Relaxed surfaces of InGaSn4K2 (Cc)

Miller indices refer to the conventional cell with roughly a = 9.2 Å, b = 9.2 Å, c = 12.2 Å, beta = 111.5°. A slab's termination, or an adsorbate's site, needn't be the most stable one. Unless it was free, the lattice is the bulk crystal's, which may come from another functional.

A (001) slab (2 Ga, 2 In, 4 K and 8 Sn atoms), relaxed in r2SCAN+rVV10 with the first 6 atoms held:
16
Lattice="6.4957 0 0 -0.0115 6.4956 0 0 0 25.917" pbc="T T F"
Sn 4.977 3.692 11.506
Sn 3.122 1.401 11.609
K 1.793 4.642 12.44
K 6.379 1.37 13.477
Sn 5.027 4.633 14.334
Sn 3.191 0.445 14.446
K 3.623 1.723 7.862
Sn 2.018 4.706 8.597
Sn 6.458 6.441 9.213
In 0.769 2.505 10.078
Ga 4.033 5.775 10.117
In 0.841 5.633 15.784
Ga 4.273 2.527 15.899
Sn 1.836 3.168 16.74
Sn 6.309 1.388 17.329
K 3.373 6.26 18.094

A (001) slab (4 Ga, 4 In, 8 K and 16 Sn atoms), relaxed in r2SCAN+rVV10 with the first 12 atoms held:
32
Lattice="6.4957 0 0 0.023 12.9913 0 0 0 26.9531" pbc="T T F"
Sn 3.694 1.512 12.542
Sn 3.706 8.007 12.542
Sn 1.407 3.371 12.645
Sn 1.419 9.867 12.645
K 4.65 4.694 13.477
K 4.661 11.19 13.477
K 1.37 0.114 14.513
K 1.382 6.61 14.513
Sn 4.635 1.46 15.37
Sn 4.647 7.956 15.37
Sn 0.451 3.303 15.482
Sn 0.463 9.799 15.482
K 3.782 7.625 8.478
K 1.151 10.263 8.481
K 2.404 2.45 9.226
Sn 0.384 6.848 9.673
Sn 4.518 10.983 9.671
Sn 5.003 4.729 9.852
Sn 6.334 0.09 10.084
Ga 5.801 2.485 11.115
Ga 5.818 8.94 11.114
In 2.498 5.681 11.156
In 2.385 12.242 11.187
Ga 2.511 2.306 16.874
In 5.665 5.609 16.893
Ga 2.583 8.864 16.883
In 5.751 12.09 16.872
Sn 3.13 4.755 17.706
Sn 3.204 11.278 17.763
Sn 1.392 6.855 18.234
Sn 1.396 0.331 18.384
K 4.835 1.839 19.266

A (11-1) slab (8 Ga, 8 In, 16 K and 32 Sn atoms), relaxed in r2SCAN+rVV10 with the first 22 atoms held:
64
Lattice="12.286 0 0 3.3703 12.5465 0 0 0 28.0342" pbc="T T F"
K 13.174 5.08 12.263
K 14.859 11.354 12.263
In 2.208 0.306 12.541
In 3.893 6.579 12.541
Sn 4.417 2.042 13.349
Sn 6.102 8.315 13.349
Sn 7.28 1.221 13.462
Sn 8.965 7.494 13.462
K 6.366 4.815 14
In 10.008 4.819 14.017
K 8.051 11.088 14
In 11.693 11.092 14.017
K 11.882 2.044 14.391
K 13.567 8.317 14.391
Sn 2.92 5.498 15.167
Sn 4.605 11.771 15.167
Sn 8.486 2.81 15.648
Sn 10.171 9.083 15.648
Ga 3.948 3.055 15.777
Ga 5.633 9.328 15.777
Sn 12.309 5.286 15.894
Sn 13.994 11.56 15.894
K 9.733 2.698 7.909
K 11.58 9.012 7.981
Sn 15.155 12.361 8.595
Sn 13.416 6.059 8.663
K 3.07 0.453 8.789
In 6.448 0.114 9.3
Sn 6.44 2.993 9.32
Sn 10.636 5.782 9.535
Ga 3.784 10.052 9.696
Ga 2.058 3.801 9.753
Sn 12.54 12.061 9.792
K 6.968 6.606 10.03
Sn 8.687 10.133 10.153
Sn 2.214 8.03 10.61
Sn 12.703 1.787 10.651
Ga 8.288 1.812 11.086
Ga 10.096 7.977 11.06
Sn 4.361 3.932 11.156
Sn 6.035 10.26 11.21
Sn 10.36 3.494 11.38
Sn 12.132 9.687 11.454
K 10.551 12.467 16.819
K 8.791 6.187 16.858
Sn 3.689 7.756 16.892
Sn 2.203 1.346 16.965
Ga 10.181 1.326 17.143
Ga 11.777 7.619 17.342
Sn 7.861 9.851 17.34
Sn 6.125 3.764 17.405
Sn 12.211 2.953 17.701
Sn 13.775 9.37 17.942
In 4.275 0.083 18.443
In 5.844 6.682 18.373
K 2.666 4.766 18.798
K 4.503 10.786 18.83
Sn 8.555 2.249 19.079
In 10.551 4.431 19.469
Sn 10.583 7.199 19.838
Sn 7.783 8.323 19.823
Sn 5.776 2.127 19.873
K 10.847 10.627 20.005
K 7.481 5.057 21.151

A (111) slab (6 Ga, 6 In, 12 K and 24 Sn atoms), relaxed in r2SCAN+rVV10 with the first 19 atoms held:
48
Lattice="6.4957 0 0 -3.1643 14.9482 0 0 0 29.9342" pbc="T T F"
Ga 2.556 5.689 12.143
K 1.382 2.499 12.253
K 0.228 8.207 12.731
K 4.65 0.469 13.042
Ga 2.663 12.156 13.328
Sn -1.757 13.927 13.511
Sn 3.462 9.656 13.95
In 5.65 3.651 14.503
Sn 1.545 5.466 14.674
Sn 0.53 12.645 14.862
Sn 0.451 1.097 15.4
In -0.72 10.13 15.675
Sn 1.615 8.247 15.782
K 4.803 6.909 15.859
Sn 3.401 3.905 16.353
Sn 1.471 14.767 16.732
Ga 2.544 1.484 17.093
K -1.794 13.242 17.203
K 0.217 4.002 17.682
K 0.404 13.809 7.519
Sn 1.33 3.203 8.377
K 3.615 5.681 8.56
Ga 6.105 1.32 9.024
Sn 3.575 13.73 9.016
Sn 1.787 9.766 9.448
In -0.384 7.891 9.733
Sn 3.633 1.987 9.802
Sn 0.422 5.164 10.364
Sn 1.641 12.438 10.784
In -0.731 14.408 10.759
K -1.573 11.118 10.86
Sn 3.427 8.139 11.337
Sn 4.624 3.99 11.756
K 1.399 11.321 18.04
Ga 2.553 7.957 18.312
Sn -1.862 9.775 18.466
Sn 3.532 5.458 18.923
In 2.553 14.473 19.546
Sn 1.515 1.419 19.605
Sn 0.438 8.66 19.924
In -0.234 5.932 20.242
Sn 3.633 11.817 20.424
Sn 1.879 4.086 20.953
Sn 0.115 14.613 20.959
Ga -0.442 12.104 21.392
K 5.054 2.653 21.56
K 3.763 8.03 21.704
Sn 1.469 10.458 22.004

A (110) slab (4 Ga, 4 In, 8 K and 16 Sn atoms), relaxed in r2SCAN+rVV10 with the first 13 atoms held:
32
Lattice="6.4957 0 0 -3.1758 11.829 0 0 0 27.2734" pbc="T T F"
K 0.217 3.165 11.282
Sn 0.518 8.088 11.361
Ga 2.544 0.632 11.802
Sn 3.451 4.992 11.783
Sn 1.459 10.798 12.171
In -0.731 6.144 13.151
K -1.806 9.61 13.237
Sn 1.604 4.478 14.036
Sn 1.534 1.489 14.194
K 4.791 3.296 14.666
K 1.463 8.097 14.803
In 2.463 11.599 14.799
Sn -1.78 6.94 15.854
K 4.393 5.154 7.625
Sn 1.376 3.484 8.036
K 1.397 9.791 8.22
Sn 0.966 6.267 8.488
In 5.831 1.569 8.711
Sn -1.682 8.696 9.471
Sn 3.364 2.537 10.04
Ga 2.814 7.091 10.271
Sn -2.731 11.308 10.403
Sn 3.325 0.778 16.303
Ga 2.62 5.203 16.414
Sn 3.695 9.562 16.742
Ga -0.377 10.329 17.552
Sn 0.534 6.567 17.659
Sn 3.434 3.109 18.065
In 0.5 3.851 18.44
K 6.116 0.51 18.632
Sn 1.559 9.016 18.797
K 3.927 6.487 19.409

A (110) slab (4 Ga, 4 In, 8 K and 16 Sn atoms), relaxed in r2SCAN+rVV10 with the first 13 atoms held:
32
Lattice="6.4957 0 0 -3.1758 11.829 0 0 0 27.2734" pbc="T T F"
K 0.217 3.165 11.282
Sn 0.518 8.088 11.361
Ga 2.544 0.632 11.802
Sn 3.451 4.992 11.783
Sn 1.459 10.798 12.171
In -0.731 6.144 13.151
K -1.806 9.61 13.237
Sn 1.604 4.478 14.036
Sn 1.534 1.489 14.194
K 4.791 3.296 14.666
K 1.463 8.097 14.803
In 2.463 11.599 14.799
Sn -1.78 6.94 15.854
K 4.384 5.159 7.618
Sn 1.36 3.506 8.014
K 1.356 9.844 8.256
Sn 0.954 6.299 8.493
In 5.816 1.589 8.691
Sn -1.7 8.688 9.518
Sn 3.347 2.548 10.027
Ga 2.804 7.085 10.282
Sn -2.736 11.332 10.396
Sn 3.332 0.782 16.3
Ga 2.628 5.208 16.408
Sn 3.7 9.566 16.725
Ga -0.374 10.321 17.517
Sn 0.506 6.496 17.673
Sn 3.475 3.119 18.063
In 0.429 3.681 18.167
Sn 1.548 8.966 18.744
K 6.004 0.43 18.751
K 3.904 6.449 19.406

A (112) slab (6 Ga, 6 In, 12 K and 24 Sn atoms), relaxed in r2SCAN+rVV10 with the first 16 atoms held:
48
Lattice="6.4957 0 0 -3.1528 19.7828 0 0 0 26.3734" pbc="T T F"
K 0.24 14.775 11.521
In -0.834 9.921 12.097
Sn 0.463 7.224 12.326
Sn 1.557 11.635 12.716
Sn 3.474 15.873 13.064
Ga 2.675 18.449 13.087
Sn 4.647 5.653 13.296
K 1.382 4.058 13.37
K 4.65 1.896 13.626
Sn 1.407 0.335 13.708
Sn 3.413 9.704 13.951
Ga 2.556 7.174 14.062
K -1.681 12.736 14.225
Sn 1.627 14.051 14.485
Sn 0.541 18.539 14.695
In -0.708 15.901 14.853
K 3.563 0.967 7.716
Sn 0.447 12.549 8.374
In -0.612 15.21 8.514
Sn 1.58 17.142 8.789
Sn 0.229 1.365 9.316
K 4.805 7.144 9.466
K 1.702 9.461 9.655
Sn -1.644 11.425 9.82
Ga -0.298 3.847 9.928
Sn 1.511 5.832 9.938
Sn 3.3 15.143 10.086
Ga 2.474 12.578 10.237
K -1.63 18.091 10.475
Sn 1.637 19.394 10.736
Sn 3.703 4.14 10.921
In 2.435 1.49 11.144
K 0.133 9.146 15.164
In -0.698 4.647 15.926
Sn 0.383 1.874 16.074
Sn 1.549 6.434 16.492
Sn 3.38 10.504 16.799
Ga 2.735 13.152 16.857
Sn 4.744 0.101 17.107
Ga 2.826 1.865 17.079
Sn 3.338 4.393 17.214
Sn -1.825 14.962 17.428
K -1.721 18.565 17.483
K 1.533 16.368 17.692
Sn 0.26 13.18 17.826
In -0.473 10.496 18.077
Sn 1.759 8.684 18.46
K 4.949 7.107 18.762

A (112) slab (6 Ga, 6 In, 12 K and 24 Sn atoms), relaxed in r2SCAN+rVV10 with the first 16 atoms held:
48
Lattice="6.4957 0 0 -3.1528 19.7828 0 0 0 26.3734" pbc="T T F"
K 0.24 14.775 11.521
In -0.834 9.921 12.097
Sn 0.463 7.224 12.326
Sn 1.557 11.635 12.716
Sn 3.474 15.873 13.064
Ga 2.675 18.449 13.087
Sn 4.647 5.653 13.296
K 1.382 4.058 13.37
K 4.65 1.896 13.626
Sn 1.407 0.335 13.708
Sn 3.413 9.704 13.951
Ga 2.556 7.174 14.062
K -1.681 12.736 14.225
Sn 1.627 14.051 14.485
Sn 0.541 18.539 14.695
In -0.708 15.901 14.853
K 3.566 0.999 7.726
Sn 0.469 12.581 8.39
In -0.591 15.247 8.513
Sn 1.61 17.173 8.753
Sn 0.226 1.375 9.342
K 4.807 7.164 9.466
K 1.711 9.474 9.658
Sn -1.622 11.437 9.821
Ga -0.298 3.867 9.925
Sn 1.513 5.847 9.932
Sn 3.317 15.161 10.077
Ga 2.504 12.594 10.25
K -1.617 18.098 10.5
Sn 1.638 19.397 10.735
Sn 3.702 4.15 10.918
In 2.446 1.497 11.147
K 0.12 9.112 15.165
In -0.716 4.643 15.929
Sn 0.385 1.874 16.071
Sn 1.563 6.405 16.488
Sn 3.383 10.495 16.798
Ga 2.728 13.141 16.857
Sn 4.741 0.103 17.1
Ga 2.827 1.876 17.081
Sn 3.357 4.392 17.295
Sn -1.838 14.957 17.414
K -1.724 18.57 17.478
K 1.522 16.369 17.707
Sn 0.249 13.173 17.821
In -0.461 10.489 18.077
Sn 1.763 8.667 18.442
K 4.967 7.099 18.799

A (11-2) slab (6 Ga, 6 In, 12 K and 24 Sn atoms), relaxed in r2SCAN+rVV10 with the first 18 atoms held:
48
Lattice="6.4957 0 0 -3.1988 15.0345 0 0 0 29.6739" pbc="T T F"
Ga 2.617 13.432 12.049
K -1.727 10.88 12.702
Ga 2.521 7.019 13.332
Sn 0.428 5.286 13.451
K 4.627 2.859 13.705
Sn 1.511 9.485 13.945
In 2.433 0.401 14.415
Sn 3.416 13.658 14.615
Sn 4.612 6.404 14.921
Sn 1.384 3.091 15.25
In -0.88 9.034 15.711
Sn 3.367 10.901 15.747
K 0.182 12.229 15.858
Sn 4.768 0.214 16.292
K 1.347 6.632 16.5
Sn 3.671 4.227 16.727
Ga 5.805 2.635 16.971
K 1.46 0.083 17.625
K 4.638 5.265 7.543
Sn 0.398 0.9 8.261
K 1.5 13.387 8.516
Ga 2.226 2.711 8.838
Sn 1.483 5.193 9.195
Sn 3.258 9.373 9.384
In -1.061 11.248 9.706
Sn 4.643 2.147 9.859
Sn -1.798 14.001 10.266
K 0.163 8.012 10.75
In -0.865 4.757 10.839
Sn 3.408 6.714 10.783
Sn 1.615 10.993 11.308
Sn 3.719 0.033 11.73
K 0.981 2.046 11.803
Ga 2.552 11.232 18.297
K 4.238 7.392 18.39
Sn 0.481 9.454 18.441
Sn 1.478 13.715 18.876
In 2.402 4.566 19.439
Sn 0.158 2.691 19.535
Sn -1.861 10.461 19.927
In -1.251 13.207 20.221
Sn 1.398 7.275 20.259
Sn 6.321 0.042 20.915
Sn 4.87 4.459 20.882
Ga -0.953 6.928 21.435
K 3.132 1.466 21.501
K 1.379 11.175 21.668
Sn 3.569 8.588 21.934
